Relaxed point defects in UNi5 (F-43m)

Each is one defect in a periodic cell, named by the atoms that it adds and removes. Nearby atoms may have rearranged, and its site needn't be the most stable one. Unless it was free, the lattice is the bulk crystal's, which may come from another functional.

One interstitial H atom (HNi10U2, net moment 0.1 μB), relaxed in r2SCAN with the lattice free:
13
Lattice="-3.3637 -0.0085 3.3896 3.3637 0.0085 3.3896 0.017 6.7267 6.7792" pbc="T T T"
Ni -0.853 0.796 2.601
U 0.005 3.389 3.44
Ni 0.802 0.82 4.318
Ni -1.674 1.674 4.917
Ni 0.869 2.561 5.99
Ni -0.791 4.22 6.019
H -1.674 1.674 6.541
U 0.028 6.695 6.83
Ni -0.787 2.537 7.708
Ni 0.868 4.189 7.707
Ni -1.665 5.038 8.526
Ni 0.823 5.864 9.409
Ni -0.835 5.894 11.096
